Relaxed structures: Fm-3m Cu(100) on P4/nmm BiOCl(001)

5 cells of Cu(100) on 2 of BiOCl(001), with [031] along [110]; the film is strained by −2.5% and −2.5% in the plane and +3.0% along its normal. The learned potential PET-MAD placed the film on the substrate, for up to three pairs of terminations. DFT then relaxed up to 6 Å on each side of the interface, with the rest of the substrate held and the rest of the film rigid, and the same atoms of each slab alone.

The interface (Bi12Cl12Cu35O12), relaxed in r2SCAN+rVV10:
71
Lattice="3.8929 3.8929 0 -3.8929 3.8929 0 0 0 46.08" pbc="T T F"
Cl -1.947 3.897 6.542
Cl 1.946 3.897 6.542
Bi -0.005 1.946 7.917
Bi -0.005 5.839 7.917
O -0.001 0.004 9.172
O -1.948 1.949 9.17
O 1.945 1.949 9.17
O -0.001 3.897 9.172
Bi -1.948 3.898 10.42
Bi 1.944 3.897 10.42
Cl 0 1.946 11.76
Cl 0 5.839 11.76
Cl -1.946 3.893 13.934
Cl 1.946 3.893 13.934
Bi 0 1.946 15.265
Bi 0 5.839 15.265
O 0 0 16.523
O -1.946 1.947 16.523
O 1.946 1.946 16.523
O 0 3.893 16.523
Bi -1.946 3.893 17.781
Bi 1.946 3.893 17.781
Cl 0 1.946 19.111
Cl 0 5.839 19.111
Cl -1.946 3.893 21.286
Cl 1.946 3.893 21.286
Bi 0 1.947 22.575
Bi 0 5.84 22.575
O -0.001 0.001 23.833
O 0 3.892 23.833
O -1.945 5.839 23.834
O 1.945 5.839 23.833
Bi -1.947 3.893 25.065
Bi 1.946 3.893 25.053
Cl -0.002 1.945 26.415
Cl 0.002 5.841 26.415
Cu -0.397 0.785 28.772
Cu 0.382 3.139 28.774
Cu -1.954 3.908 28.844
Cu 1.169 5.466 28.772
Cu -1.185 6.245 28.774
Cu 1.939 3.909 30.55
Cu 1.16 1.578 30.587
Cu -1.176 2.346 30.586
Cu -0.392 4.687 30.587
Cu 0.376 7.023 30.587
Cu -0.399 0.792 32.416
Cu 0.383 3.133 32.416
Cu -1.954 3.909 32.429
Cu 1.163 5.464 32.416
Cu -1.178 6.246 32.417
Cu 1.16 1.573 34.256
Cu -1.176 2.352 34.256
Cu 1.939 3.909 34.256
Cu -0.397 4.687 34.256
Cu 0.381 7.023 34.256
Cu -0.397 0.795 36.067
Cu 0.382 3.13 36.067
Cu -1.954 3.909 36.067
Cu 1.161 5.466 36.067
Cu -1.175 6.245 36.067
Cu 1.159 1.571 37.893
Cu -1.177 2.349 37.893
Cu 1.937 3.906 37.893
Cu -0.398 4.685 37.893
Cu 0.38 7.021 37.893
Cu -0.397 0.791 39.671
Cu 0.382 3.127 39.671
Cu -1.954 3.906 39.671
Cu 1.16 5.463 39.671
Cu -1.176 6.241 39.671

The strained slab of Fm-3m Cu(100) alone (Cu35), relaxed in r2SCAN+rVV10:
35
Lattice="3.8929 3.8929 0 -3.8929 3.8929 0 0 0 24" pbc="T T F"
Cu -0.395 0.794 6.537
Cu 0.384 3.13 6.537
Cu -1.951 3.909 6.537
Cu 1.162 5.466 6.537
Cu -1.174 6.244 6.537
Cu 1.161 1.573 8.329
Cu -1.174 2.352 8.329
Cu 1.94 3.909 8.329
Cu -0.395 4.688 8.329
Cu 0.383 7.023 8.329
Cu -0.396 0.795 10.167
Cu 0.383 3.131 10.167
Cu -1.953 3.909 10.167
Cu 1.161 5.466 10.167
Cu -1.174 6.245 10.167
Cu 1.162 1.573 12.002
Cu -1.174 2.352 12.002
Cu 1.94 3.909 12.002
Cu -0.395 4.688 12.002
Cu 0.383 7.023 12.002
Cu -0.395 0.795 13.814
Cu 0.384 3.131 13.814
Cu -1.952 3.91 13.814
Cu 1.162 5.467 13.814
Cu -1.174 6.245 13.814
Cu 1.161 1.571 15.64
Cu -1.175 2.35 15.64
Cu 1.939 3.907 15.64
Cu -0.397 4.686 15.64
Cu 0.382 7.021 15.64
Cu -0.395 0.792 17.417
Cu 0.383 3.127 17.417
Cu -1.953 3.906 17.417
Cu 1.162 5.463 17.417
Cu -1.174 6.242 17.417
